Relaxed structures from a DFT study of an adatom of Ag on free-standing monolayer 2H-WSe2

They can include metastable forms and reference structures, such as a clean host or a free molecule. Learned potentials proposed many of the starting structures, and made any amorphous part.

A slab (AgSe72W36, charge -1), relaxed in r2SCAN+rVV10:
109
Lattice="19.7951 0 0 -9.8975 17.143 0 0 0 19" pbc="T T F"
Se 0 1.9 6.729
Se 3.299 1.904 6.725
Se 6.599 1.904 6.722
Se 9.899 1.904 6.726
Se 13.197 1.9 6.729
Se -1.653 4.753 6.737
Se 1.647 4.763 6.726
Se 4.948 4.762 6.722
Se 8.249 4.762 6.722
Se 11.55 4.763 6.726
Se 14.85 4.753 6.738
Se -3.299 7.618 6.734
Se -0.001 7.62 6.733
Se 3.296 7.621 6.726
Se 6.599 7.62 6.725
Se 9.901 7.621 6.726
Se 13.198 7.62 6.733
Se -4.949 10.476 6.734
Se -1.649 10.476 6.734
Se 1.656 10.483 6.737
Se 4.953 10.479 6.729
Se 8.244 10.479 6.729
Se 11.541 10.484 6.737
Se -6.608 13.335 6.737
Se -3.299 13.332 6.733
Se 0.01 13.335 6.738
Se 6.599 13.354 6.741
Se -8.252 16.192 6.729
Se -4.949 16.187 6.726
Se -1.649 16.187 6.726
Se 1.654 16.192 6.729
Se 4.967 16.18 6.743
Se 8.23 16.18 6.742
Se 16.496 1.885 6.752
Se 3.316 13.343 6.752
Se 9.881 13.343 6.752
W 3.303 0 8.39
W 6.598 0 8.39
W 9.894 0 8.39
W -1.643 2.848 8.403
W 14.84 2.847 8.403
W 1.652 2.86 8.39
W 4.95 2.858 8.387
W 8.247 2.858 8.387
W 11.546 2.86 8.39
W -3.299 5.714 8.4
W 0 5.713 8.395
W 3.3 5.714 8.389
W 6.599 5.712 8.387
W 9.897 5.714 8.39
W 13.197 5.713 8.395
W -4.948 8.572 8.399
W -1.65 8.572 8.398
W 1.65 8.572 8.395
W 4.947 8.568 8.39
W 8.25 8.568 8.39
W 11.547 8.572 8.395
W -6.598 11.428 8.4
W -3.299 11.428 8.399
W 0 11.428 8.4
W 3.31 11.428 8.403
W 6.599 11.437 8.384
W 9.886 11.428 8.403
W -8.253 14.296 8.403
W -4.95 14.286 8.395
W -1.648 14.286 8.395
W 1.655 14.296 8.403
W 4.966 14.294 8.435
W 8.231 14.295 8.435
W 3.305 17.139 8.385
W 6.599 17.124 8.435
W 9.891 17.139 8.384
Se 0.01 1.898 10.062
Se 3.302 1.906 10.051
Se 6.598 1.907 10.054
Se 9.895 1.906 10.052
Se 13.187 1.898 10.063
Se 16.496 1.909 10.082
Se -1.647 4.758 10.062
Se 1.652 4.761 10.058
Se 4.951 4.76 10.054
Se 8.246 4.76 10.054
Se 11.545 4.761 10.058
Se 14.845 4.758 10.062
Se -3.299 7.62 10.065
Se 0.002 7.618 10.06
Se 3.301 7.617 10.058
Se 6.598 7.616 10.051
Se 9.896 7.618 10.058
Se 13.195 7.618 10.06
Se -4.948 10.476 10.065
Se -1.65 10.476 10.065
Se 1.654 10.476 10.062
Se 4.959 10.471 10.062
Se 8.238 10.471 10.062
Se 11.543 10.476 10.062
Se -6.601 13.337 10.062
Se -3.299 13.335 10.06
Se 0.003 13.337 10.062
Se 3.295 13.331 10.082
Se 6.598 13.341 10.119
Se 9.901 13.331 10.082
Se -8.248 16.202 10.062
Se -4.948 16.193 10.058
Se -1.65 16.193 10.058
Se 1.65 16.202 10.063
Se 4.955 16.187 10.118
Se 8.241 16.187 10.119
Ag 6.606 15.232 12.278

A slab (AgSe72W36, charge -1), relaxed in r2SCAN+rVV10:
109
Lattice="19.7951 0 0 -9.8975 17.143 0 0 0 19" pbc="T T F"
Se 0 1.886 6.713
Se 3.295 1.902 6.726
Se 6.598 1.906 6.715
Se 9.898 1.904 6.716
Se 13.198 1.906 6.716
Se 16.501 1.902 6.727
Se -1.649 4.749 6.725
Se 1.65 4.749 6.725
Se 4.95 4.761 6.715
Se 8.248 4.762 6.715
Se 11.548 4.762 6.716
Se 14.846 4.761 6.716
Se -3.298 7.617 6.718
Se 0 7.614 6.719
Se 3.299 7.617 6.718
Se 6.598 7.62 6.717
Se 9.898 7.62 6.716
Se 13.198 7.62 6.717
Se -4.95 10.478 6.718
Se -1.65 10.476 6.718
Se 1.65 10.476 6.718
Se 4.951 10.479 6.718
Se 8.25 10.477 6.716
Se 11.546 10.477 6.716
Se -6.609 13.34 6.725
Se -3.303 13.336 6.719
Se 0.001 13.334 6.718
Se 3.304 13.336 6.719
Se 6.61 13.341 6.725
Se 9.898 13.339 6.727
Se -8.263 16.2 6.713
Se -4.959 16.197 6.724
Se -1.651 16.191 6.718
Se 1.653 16.191 6.718
Se 4.96 16.197 6.725
Se 8.264 16.2 6.712
W 0 -0.001 8.406
W 6.6 0.005 8.383
W 9.898 -0.001 8.381
W 13.196 0.005 8.383
W -1.634 2.842 8.389
W 1.636 2.842 8.388
W 4.957 2.862 8.38
W 8.248 2.858 8.38
W 11.548 2.858 8.381
W 14.839 2.862 8.38
W 0 5.709 8.385
W 3.304 5.713 8.383
W 6.599 5.714 8.38
W 9.898 5.715 8.38
W 13.197 5.714 8.381
W 16.492 5.713 8.383
W -4.947 8.572 8.382
W -1.649 8.571 8.382
W 1.65 8.571 8.382
W 4.948 8.573 8.381
W 8.249 8.573 8.381
W 11.547 8.573 8.381
W -3.299 11.43 8.382
W 0 11.429 8.382
W 3.3 11.43 8.382
W 6.602 11.426 8.383
W 9.898 11.42 8.38
W 13.193 11.426 8.383
W -8.253 14.307 8.389
W -4.953 14.289 8.385
W -1.65 14.286 8.382
W 1.651 14.286 8.382
W 4.954 14.289 8.385
W 8.254 14.307 8.389
W -6.618 17.138 8.388
W 6.62 17.137 8.389
Se 6.599 1.908 10.048
Se 9.898 1.906 10.046
Se 13.197 1.909 10.048
Se -1.649 4.758 10.049
Se 1.651 4.758 10.049
Se 4.952 4.76 10.048
Se 8.249 4.763 10.045
Se 11.547 4.763 10.045
Se 14.844 4.76 10.048
Se -3.298 7.618 10.047
Se 0 7.616 10.047
Se 3.299 7.618 10.046
Se 6.6 7.619 10.046
Se 9.898 7.619 10.045
Se 13.196 7.619 10.046
Se -4.949 10.478 10.047
Se -1.649 10.476 10.047
Se 1.65 10.476 10.047
Se 4.95 10.478 10.047
Se 8.251 10.475 10.048
Se 11.544 10.475 10.049
Se -6.601 13.336 10.049
Se -3.302 13.335 10.048
Se 0 13.334 10.046
Se 3.303 13.335 10.048
Se 6.602 13.336 10.049
Se -4.951 16.193 10.049
Se -1.65 16.191 10.046
Se 1.651 16.191 10.047
Se 4.953 16.193 10.049
Se 0 1.894 10.097
Se 3.302 1.906 10.056
Se 16.494 1.906 10.057
Se 9.898 13.331 10.057
Se -8.256 16.196 10.097
Se 8.258 16.196 10.098
Ag 9.893 17.132 12.288

A slab (AgSe72W36, charge -1), relaxed in HSE06:
109
Lattice="19.7233 0 0 -9.8616 17.0809 0 0 0 19" pbc="T T F"
Se -0.001 1.892 6.668
Se 3.287 1.897 6.664
Se 6.575 1.897 6.662
Se 9.863 1.897 6.664
Se 13.15 1.892 6.668
Se 16.436 1.878 6.69
Se -1.647 4.736 6.675
Se 1.641 4.745 6.666
Se 4.93 4.745 6.662
Se 8.219 4.745 6.662
Se 11.508 4.745 6.665
Se 14.796 4.736 6.675
Se -3.287 7.59 6.673
Se -0.001 7.592 6.671
Se 3.285 7.594 6.666
Se 6.575 7.592 6.665
Se 9.864 7.594 6.666
Se 13.15 7.592 6.671
Se -4.932 10.439 6.673
Se -1.642 10.439 6.673
Se 1.65 10.446 6.675
Se 4.935 10.442 6.669
Se 8.214 10.442 6.668
Se 11.499 10.446 6.676
Se -6.584 13.287 6.675
Se -3.287 13.284 6.671
Se 0.01 13.287 6.676
Se 3.305 13.295 6.691
Se 6.575 13.308 6.681
Se 9.844 13.295 6.69
Se -8.223 16.134 6.668
Se -4.932 16.129 6.665
Se -1.643 16.129 6.665
Se 1.649 16.134 6.668
Se 4.951 16.12 6.682
Se 8.199 16.121 6.681
W 3.289 0.001 8.326
W 6.575 0 8.325
W 9.86 0 8.325
W -1.637 2.838 8.338
W 1.646 2.848 8.326
W 4.932 2.847 8.323
W 8.217 2.847 8.323
W 11.504 2.848 8.326
W 14.786 2.838 8.337
W -3.287 5.693 8.335
W -0.001 5.692 8.33
W 3.288 5.693 8.325
W 6.575 5.692 8.323
W 9.861 5.693 8.325
W 13.149 5.693 8.33
W -4.93 8.541 8.333
W -1.644 8.541 8.333
W 1.645 8.542 8.331
W 4.931 8.538 8.326
W 8.219 8.538 8.326
W 11.505 8.542 8.331
W -6.575 11.388 8.335
W -3.287 11.387 8.333
W 0.001 11.387 8.335
W 3.298 11.386 8.338
W 6.575 11.397 8.321
W 9.851 11.386 8.338
W -8.222 14.244 8.338
W -4.932 14.234 8.33
W -1.642 14.234 8.33
W 1.648 14.244 8.338
W 3.296 17.076 8.32
W 9.853 17.076 8.32
W 4.948 14.243 8.371
W 8.201 14.243 8.371
W 6.575 17.062 8.371
Se 0.009 1.89 9.994
Se 3.29 1.899 9.984
Se 6.575 1.9 9.986
Se 9.859 1.899 9.984
Se 13.14 1.891 9.994
Se 16.436 1.904 10.011
Se -1.642 4.74 9.993
Se 1.645 4.743 9.989
Se 4.933 4.743 9.986
Se 8.216 4.743 9.986
Se 11.504 4.743 9.989
Se 14.791 4.74 9.993
Se -3.287 7.592 9.996
Se 0.002 7.59 9.991
Se 3.289 7.591 9.989
Se 6.575 7.589 9.984
Se 9.86 7.591 9.989
Se 13.147 7.59 9.992
Se -4.931 10.438 9.996
Se -1.644 10.438 9.996
Se 1.648 10.439 9.994
Se 4.942 10.435 9.995
Se 8.207 10.434 9.995
Se 11.501 10.439 9.993
Se -6.577 13.289 9.993
Se -3.287 13.287 9.991
Se 0.003 13.289 9.993
Se 3.283 13.282 10.012
Se 9.866 13.282 10.012
Se -8.22 16.143 9.995
Se -4.931 16.134 9.989
Se -1.643 16.134 9.989
Se 1.646 16.143 9.994
Se 6.574 13.296 10.051
Se 4.94 16.127 10.051
Se 8.208 16.126 10.052
Ag 6.584 15.18 12.338

A slab (AgSe72W36, charge -1), relaxed in HSE06:
109
Lattice="19.7233 0 0 -9.8616 17.0809 0 0 0 19" pbc="T T F"
Se 0 1.878 6.638
Se 3.282 1.895 6.647
Se 6.573 1.898 6.636
Se 9.862 1.897 6.635
Se 13.151 1.898 6.635
Se 16.442 1.894 6.647
Se -1.642 4.73 6.646
Se 1.642 4.73 6.646
Se 4.93 4.743 6.636
Se 8.218 4.744 6.634
Se 11.506 4.744 6.634
Se 14.793 4.743 6.636
Se -3.286 7.588 6.638
Se 0 7.586 6.639
Se 3.286 7.588 6.638
Se 6.574 7.592 6.635
Se 9.862 7.592 6.634
Se 13.15 7.592 6.635
Se -4.933 10.441 6.638
Se -1.644 10.438 6.638
Se 1.644 10.438 6.638
Se 4.933 10.441 6.638
Se 8.22 10.44 6.636
Se 11.504 10.44 6.636
Se -6.586 13.294 6.647
Se -3.292 13.288 6.639
Se 0 13.286 6.638
Se 3.292 13.288 6.638
Se 6.587 13.294 6.646
Se 9.862 13.292 6.648
Se -8.235 16.142 6.638
Se -4.944 16.138 6.647
Se -1.647 16.132 6.638
Se 1.647 16.132 6.638
Se 4.944 16.138 6.646
Se 8.236 16.142 6.638
W 0 -0.001 8.33
W 6.574 0.004 8.3
W 9.862 -0.001 8.297
W 13.15 0.004 8.299
W -1.632 2.83 8.308
W 1.632 2.83 8.308
W 4.937 2.85 8.297
W 8.218 2.847 8.296
W 11.506 2.847 8.295
W 14.787 2.85 8.297
W 0 5.689 8.303
W 3.29 5.691 8.3
W 6.575 5.693 8.296
W 9.862 5.694 8.294
W 13.149 5.693 8.296
W 16.433 5.691 8.3
W -4.93 8.541 8.297
W -1.643 8.539 8.299
W 1.643 8.539 8.298
W 4.93 8.541 8.297
W 8.218 8.541 8.296
W 11.505 8.541 8.296
W -3.288 11.389 8.299
W 0 11.387 8.298
W 3.288 11.389 8.298
W 6.578 11.386 8.3
W 9.862 11.381 8.297
W 13.145 11.386 8.3
W -4.935 14.236 8.303
W -1.645 14.234 8.299
W 1.645 14.234 8.298
W 4.935 14.236 8.302
W -8.226 14.252 8.308
W 8.226 14.253 8.308
W -6.595 17.079 8.308
W 6.595 17.078 8.307
Se 0 1.883 10.015
Se 3.291 1.9 9.973
Se 6.575 1.901 9.96
Se 9.862 1.899 9.958
Se 13.149 1.901 9.96
Se 16.432 1.9 9.973
Se -1.643 4.74 9.963
Se 1.644 4.74 9.963
Se 4.934 4.743 9.96
Se 8.219 4.745 9.956
Se 11.505 4.745 9.956
Se 14.789 4.743 9.96
Se -3.287 7.59 9.959
Se 0 7.589 9.961
Se 3.287 7.59 9.959
Se 6.575 7.591 9.958
Se 9.862 7.59 9.956
Se 13.148 7.591 9.958
Se -4.932 10.439 9.959
Se -1.644 10.438 9.959
Se 1.644 10.438 9.959
Se 4.932 10.439 9.959
Se 8.221 10.436 9.96
Se 11.502 10.436 9.961
Se -6.578 13.288 9.963
Se -3.289 13.286 9.961
Se 0 13.285 9.959
Se 3.29 13.286 9.961
Se 6.579 13.288 9.963
Se 9.862 13.281 9.973
Se -8.231 16.139 10.015
Se -4.935 16.134 9.963
Se -1.645 16.133 9.959
Se 1.645 16.133 9.959
Se 4.935 16.134 9.963
Se 8.231 16.139 10.015
Ag 9.857 17.076 12.366

A slab (AgSe72W36, charge -2, net moment 1 μB), relaxed in r2SCAN+rVV10:
109
Lattice="19.7951 0 0 -9.8975 17.143 0 0 0 19" pbc="T T F"
Se -0.001 1.899 6.701
Se 3.299 1.905 6.7
Se 6.599 1.905 6.694
Se 9.898 1.905 6.7
Se 13.199 1.899 6.702
Se 16.496 1.887 6.723
Se -1.652 4.753 6.709
Se 1.648 4.764 6.698
Se 4.948 4.763 6.695
Se 8.25 4.763 6.694
Se 11.55 4.763 6.699
Se 14.849 4.753 6.709
Se -3.299 7.618 6.705
Se -0.002 7.621 6.706
Se 3.298 7.621 6.697
Se 6.599 7.622 6.7
Se 9.9 7.621 6.697
Se 13.199 7.62 6.706
Se -4.95 10.478 6.706
Se -1.647 10.478 6.706
Se 1.656 10.485 6.709
Se 4.953 10.481 6.7
Se 8.244 10.48 6.7
Se 11.541 10.485 6.709
Se -6.607 13.336 6.707
Se -3.299 13.334 6.707
Se 0.01 13.336 6.708
Se 3.317 13.344 6.725
Se 9.88 13.344 6.725
Se 6.599 13.353 6.711
Se -8.253 16.193 6.701
Se -4.949 16.188 6.699
Se -1.648 16.188 6.699
Se 1.655 16.193 6.702
Se 4.965 16.182 6.715
Se 8.232 16.182 6.714
W 3.302 -0.001 8.36
W 6.599 0.002 8.36
W 9.897 -0.001 8.361
W -1.643 2.848 8.373
W 14.84 2.849 8.373
W 1.648 2.861 8.36
W 4.954 2.859 8.357
W 8.244 2.86 8.357
W 11.549 2.86 8.361
W -3.299 5.715 8.369
W 0.002 5.711 8.365
W 3.299 5.715 8.359
W 6.599 5.711 8.357
W 9.897 5.715 8.359
W 13.197 5.711 8.365
W -4.945 8.573 8.367
W -1.653 8.574 8.368
W 1.655 8.573 8.365
W 4.945 8.572 8.36
W 8.252 8.572 8.359
W 11.543 8.574 8.364
W -6.599 11.432 8.369
W -3.298 11.427 8.368
W 0 11.431 8.37
W 3.312 11.427 8.372
W 6.599 11.439 8.355
W 9.886 11.427 8.372
W -8.25 14.297 8.373
W -4.953 14.287 8.365
W -1.644 14.287 8.365
W 1.653 14.296 8.373
W 4.97 14.296 8.403
W 8.227 14.297 8.403
W 3.307 17.139 8.357
W 6.6 17.124 8.403
W 9.89 17.138 8.357
Se 0.008 1.898 10.031
Se 3.302 1.907 10.018
Se 6.599 1.908 10.022
Se 9.895 1.907 10.018
Se 13.19 1.899 10.031
Se 16.497 1.909 10.048
Se -1.647 4.758 10.028
Se 1.653 4.762 10.025
Se 4.95 4.762 10.021
Se 8.247 4.762 10.021
Se 11.545 4.762 10.025
Se 14.845 4.758 10.029
Se -3.299 7.62 10.032
Se 0.001 7.619 10.025
Se 3.302 7.618 10.026
Se 6.599 7.618 10.017
Se 9.895 7.618 10.025
Se 13.196 7.619 10.025
Se -4.949 10.477 10.031
Se -1.649 10.477 10.032
Se 1.655 10.478 10.028
Se 4.959 10.473 10.031
Se 8.238 10.473 10.031
Se 11.543 10.478 10.028
Se -6.601 13.337 10.03
Se -3.299 13.337 10.025
Se 0.003 13.337 10.031
Se 3.298 13.332 10.046
Se 9.899 13.333 10.046
Se -8.249 16.202 10.03
Se -4.949 16.193 10.025
Se -1.649 16.193 10.025
Se 1.651 16.201 10.031
Se 6.599 13.34 10.084
Se 4.955 16.188 10.082
Se 8.243 16.188 10.083
Ag 6.601 15.234 12.306

A slab (AgSe72W36, charge +1), relaxed in HSE06:
109
Lattice="19.7233 0 0 -9.8616 17.0809 0 0 0 19" pbc="T T F"
Se 0.01 1.902 6.842
Se 3.292 1.902 6.834
Se 6.576 1.899 6.829
Se 9.86 1.899 6.829
Se 13.145 1.902 6.833
Se 16.427 1.903 6.842
Se -1.644 4.748 6.831
Se 1.65 4.746 6.833
Se 4.934 4.746 6.831
Se 8.218 4.745 6.829
Se 11.502 4.746 6.83
Se 14.786 4.747 6.832
Se -3.289 7.59 6.829
Se 0.001 7.59 6.829
Se 3.289 7.592 6.829
Se 6.575 7.59 6.829
Se 9.86 7.59 6.829
Se 13.146 7.592 6.828
Se -4.932 10.438 6.826
Se -1.643 10.438 6.823
Se 1.645 10.438 6.826
Se 4.932 10.436 6.829
Se 8.218 10.435 6.831
Se 11.504 10.436 6.829
Se -6.576 13.284 6.829
Se -3.288 13.286 6.824
Se 0.002 13.286 6.824
Se 3.29 13.285 6.83
Se 6.577 13.279 6.834
Se 9.86 13.278 6.833
Se -8.215 16.13 6.832
Se -4.932 16.134 6.83
Se -1.643 16.133 6.826
Se 1.645 16.134 6.83
Se 4.929 16.13 6.833
Se 8.218 16.122 6.843
W 3.288 0.001 8.496
W 6.576 0.001 8.49
W 9.861 0.001 8.49
W 13.149 0.002 8.496
W 4.937 2.849 8.495
W 8.218 2.848 8.492
W 11.5 2.849 8.495
W -1.643 2.855 8.493
W 1.661 2.857 8.503
W 14.775 2.858 8.502
W 0.001 5.694 8.495
W 3.292 5.697 8.495
W 6.576 5.694 8.493
W 9.86 5.694 8.492
W 13.144 5.698 8.494
W 16.434 5.694 8.495
W -4.933 8.541 8.489
W -1.644 8.541 8.488
W 1.645 8.541 8.49
W 4.932 8.539 8.492
W 8.218 8.538 8.493
W 11.504 8.539 8.491
W -6.575 11.385 8.49
W -3.287 11.387 8.485
W 0 11.388 8.486
W 3.288 11.386 8.49
W 6.573 11.381 8.495
W 9.862 11.381 8.495
W -8.218 14.232 8.496
W -4.93 14.233 8.489
W -1.643 14.234 8.486
W 1.644 14.234 8.489
W 4.933 14.233 8.496
W 8.219 14.214 8.503
W -9.854 17.076 8.494
W 6.568 17.077 8.495
Se 0.002 1.899 10.148
Se 16.434 1.9 10.148
Se -4.929 10.439 10.15
Se -1.643 10.44 10.148
Se -3.285 13.284 10.148
Se -0.001 13.284 10.148
Se 8.219 16.128 10.148
Se 3.303 1.898 10.16
Se 6.58 1.896 10.154
Se 9.857 1.896 10.154
Se 13.133 1.898 10.16
Se 4.936 4.748 10.157
Se 8.218 4.744 10.155
Se 11.5 4.748 10.156
Se -1.644 4.754 10.156
Se 1.651 4.759 10.159
Se 14.784 4.759 10.159
Se -3.288 7.597 10.152
Se 0 7.597 10.152
Se 3.288 7.596 10.154
Se 6.574 7.591 10.155
Se 9.861 7.591 10.154
Se 13.147 7.596 10.154
Se 1.642 10.439 10.15
Se 4.927 10.434 10.154
Se 8.218 10.431 10.157
Se 11.508 10.434 10.154
Se -6.57 13.281 10.153
Se 3.284 13.282 10.153
Se 6.567 13.271 10.16
Se 9.87 13.27 10.16
Se -8.21 16.126 10.157
Se -4.926 16.129 10.152
Se -1.643 16.129 10.15
Se 1.639 16.13 10.153
Se 4.923 16.128 10.158
Ag 18.081 0.943 12.177

A slab (AgSe72W36, net moment 1 μB), relaxed in HSE06:
109
Lattice="19.7233 0 0 -9.8616 17.0809 0 0 0 19" pbc="T T F"
Se 0 1.892 6.669
Se 3.288 1.898 6.662
Se 6.575 1.898 6.659
Se 9.862 1.898 6.658
Se 13.149 1.898 6.659
Se 16.436 1.898 6.662
Se -1.643 4.742 6.663
Se 1.643 4.742 6.663
Se 4.931 4.745 6.66
Se 8.218 4.745 6.658
Se 11.505 4.745 6.658
Se 14.793 4.745 6.66
Se -3.287 7.592 6.661
Se 0 7.591 6.662
Se 3.287 7.592 6.661
Se 6.574 7.592 6.66
Se 9.862 7.592 6.659
Se 13.149 7.592 6.66
Se -4.933 10.441 6.663
Se -1.644 10.439 6.662
Se 1.644 10.439 6.662
Se 4.933 10.441 6.663
Se 8.218 10.438 6.662
Se 11.505 10.438 6.662
Se -6.579 13.288 6.669
Se -3.29 13.286 6.663
Se 0 13.285 6.661
Se 3.29 13.286 6.663
Se 6.58 13.288 6.669
Se 9.862 13.29 6.671
Se -8.222 16.13 6.671
Se -4.931 16.133 6.662
Se -1.643 16.132 6.66
Se 1.644 16.132 6.66
Se 4.931 16.133 6.661
Se 8.222 16.13 6.671
W 3.291 0.003 8.321
W 6.576 0.001 8.322
W 9.862 0.001 8.321
W 13.147 0.001 8.322
W 16.432 0.003 8.321
W 1.646 2.845 8.327
W 4.932 2.848 8.322
W 8.219 2.847 8.32
W 11.505 2.847 8.32
W 14.791 2.848 8.322
W 18.078 2.845 8.327
W -3.288 5.694 8.322
W 0 5.693 8.324
W 3.288 5.694 8.322
W 6.575 5.694 8.321
W 9.862 5.693 8.32
W 13.149 5.694 8.321
W -4.931 8.54 8.322
W -1.644 8.541 8.323
W 1.644 8.541 8.323
W 4.931 8.54 8.322
W 8.218 8.539 8.322
W 11.506 8.539 8.322
W -3.287 11.388 8.324
W 0 11.388 8.323
W 3.288 11.388 8.324
W 6.577 11.387 8.327
W 9.862 11.383 8.321
W 13.146 11.387 8.327
W -8.22 14.235 8.338
W -4.931 14.237 8.327
W -1.643 14.235 8.322
W 1.644 14.235 8.322
W 4.932 14.237 8.327
W 8.22 14.235 8.338
W -9.862 17.079 8.338
Se 0 1.904 9.993
Se 3.292 1.9 9.986
Se 6.577 1.899 9.982
Se 9.862 1.899 9.982
Se 13.147 1.899 9.982
Se 16.431 1.9 9.986
Se -1.645 4.746 9.985
Se 1.645 4.746 9.985
Se 4.932 4.746 9.983
Se 8.219 4.745 9.982
Se 11.505 4.745 9.982
Se 14.791 4.746 9.983
Se -3.287 7.592 9.984
Se 0 7.592 9.984
Se 3.288 7.592 9.984
Se 6.575 7.59 9.983
Se 9.862 7.589 9.982
Se 13.149 7.59 9.983
Se -4.931 10.437 9.985
Se -1.643 10.438 9.984
Se 1.643 10.438 9.984
Se 4.931 10.437 9.985
Se 8.219 10.434 9.986
Se 11.505 10.434 9.986
Se -6.57 13.283 9.993
Se -3.286 13.286 9.985
Se 0 13.286 9.984
Se 3.286 13.286 9.985
Se 6.57 13.283 9.993
Se 9.862 13.285 10
Se -8.218 16.132 10
Se -4.927 16.135 9.986
Se -1.642 16.133 9.983
Se 1.642 16.133 9.983
Se 4.927 16.135 9.986
Se 8.218 16.132 10
Ag 9.861 15.185 12.342

A slab (AgSe72W36, charge +1), relaxed in rev-vdW-DF2:
109
Lattice="19.8263 0 0 -9.9132 17.1701 0 0 0 19" pbc="T T F"
Se 0 1.91 6.827
Se 3.31 1.909 6.828
Se 6.611 1.908 6.824
Se 9.913 1.908 6.821
Se 13.216 1.908 6.824
Se 16.517 1.909 6.828
Se -1.653 4.767 6.826
Se 1.654 4.767 6.826
Se 4.959 4.769 6.823
Se 8.262 4.768 6.821
Se 11.565 4.768 6.821
Se 14.868 4.769 6.823
Se -3.305 7.63 6.822
Se 0 7.63 6.822
Se 3.306 7.63 6.823
Se 6.61 7.629 6.823
Se 9.913 7.629 6.824
Se 13.217 7.629 6.823
Se -4.959 10.492 6.826
Se -1.653 10.493 6.822
Se 1.653 10.493 6.822
Se 4.959 10.492 6.826
Se 8.263 10.487 6.828
Se 11.564 10.487 6.828
Se 9.913 13.344 6.838
Se -6.606 13.352 6.827
Se -3.305 13.356 6.826
Se 0 13.355 6.822
Se 3.306 13.356 6.826
Se 6.606 13.353 6.827
Se -8.252 16.221 6.838
Se -4.952 16.22 6.828
Se -1.651 16.217 6.823
Se 1.651 16.217 6.823
Se 4.953 16.22 6.828
Se 8.252 16.221 6.838
W 0 0.008 8.509
W 3.324 0.011 8.516
W 6.615 0.002 8.508
W 9.913 0.002 8.505
W 13.212 0.002 8.508
W 16.503 0.011 8.516
W -1.653 2.86 8.511
W 1.653 2.86 8.511
W 4.962 2.865 8.508
W 8.263 2.862 8.505
W 11.564 2.862 8.505
W 14.865 2.865 8.508
W 0 5.723 8.505
W 3.307 5.723 8.505
W 6.611 5.722 8.505
W 9.913 5.721 8.505
W 13.216 5.722 8.505
W 16.52 5.723 8.505
W -1.652 8.584 8.503
W 1.653 8.584 8.503
W 4.958 8.582 8.505
W 8.26 8.578 8.508
W 11.567 8.578 8.508
W 14.869 8.582 8.505
W -6.61 11.446 8.511
W -3.304 11.446 8.505
W 0 11.447 8.503
W 3.305 11.446 8.505
W 6.611 11.446 8.511
W 9.913 11.423 8.516
W -8.253 14.304 8.509
W -4.957 14.309 8.511
W -1.651 14.31 8.505
W 1.651 14.31 8.505
W 4.958 14.309 8.511
W 8.253 14.304 8.509
Se 0 1.916 10.194
Se 3.313 1.921 10.194
Se 6.615 1.911 10.19
Se 9.913 1.908 10.187
Se 13.212 1.911 10.189
Se 16.513 1.921 10.194
Se -1.653 4.773 10.188
Se 1.654 4.773 10.188
Se 4.96 4.773 10.189
Se 8.262 4.768 10.187
Se 11.565 4.768 10.187
Se 14.867 4.773 10.189
Se -3.303 7.631 10.186
Se 0 7.632 10.186
Se 3.304 7.631 10.186
Se 6.607 7.626 10.189
Se 9.913 7.624 10.19
Se 13.22 7.626 10.189
Se -4.953 10.489 10.188
Se -1.651 10.492 10.186
Se 1.651 10.492 10.186
Se 4.954 10.489 10.188
Se 8.254 10.478 10.194
Se 11.573 10.478 10.194
Se -6.601 13.35 10.194
Se 6.601 13.35 10.194
Se -3.299 13.353 10.188
Se 0 13.353 10.186
Se 3.3 13.353 10.188
Se 9.913 13.35 10.178
Se -8.257 16.218 10.178
Se -4.94 16.216 10.194
Se -1.647 16.216 10.189
Se 1.647 16.216 10.189
Se 4.94 16.216 10.193
Se 8.258 16.218 10.178
Ag 9.914 15.26 12.179
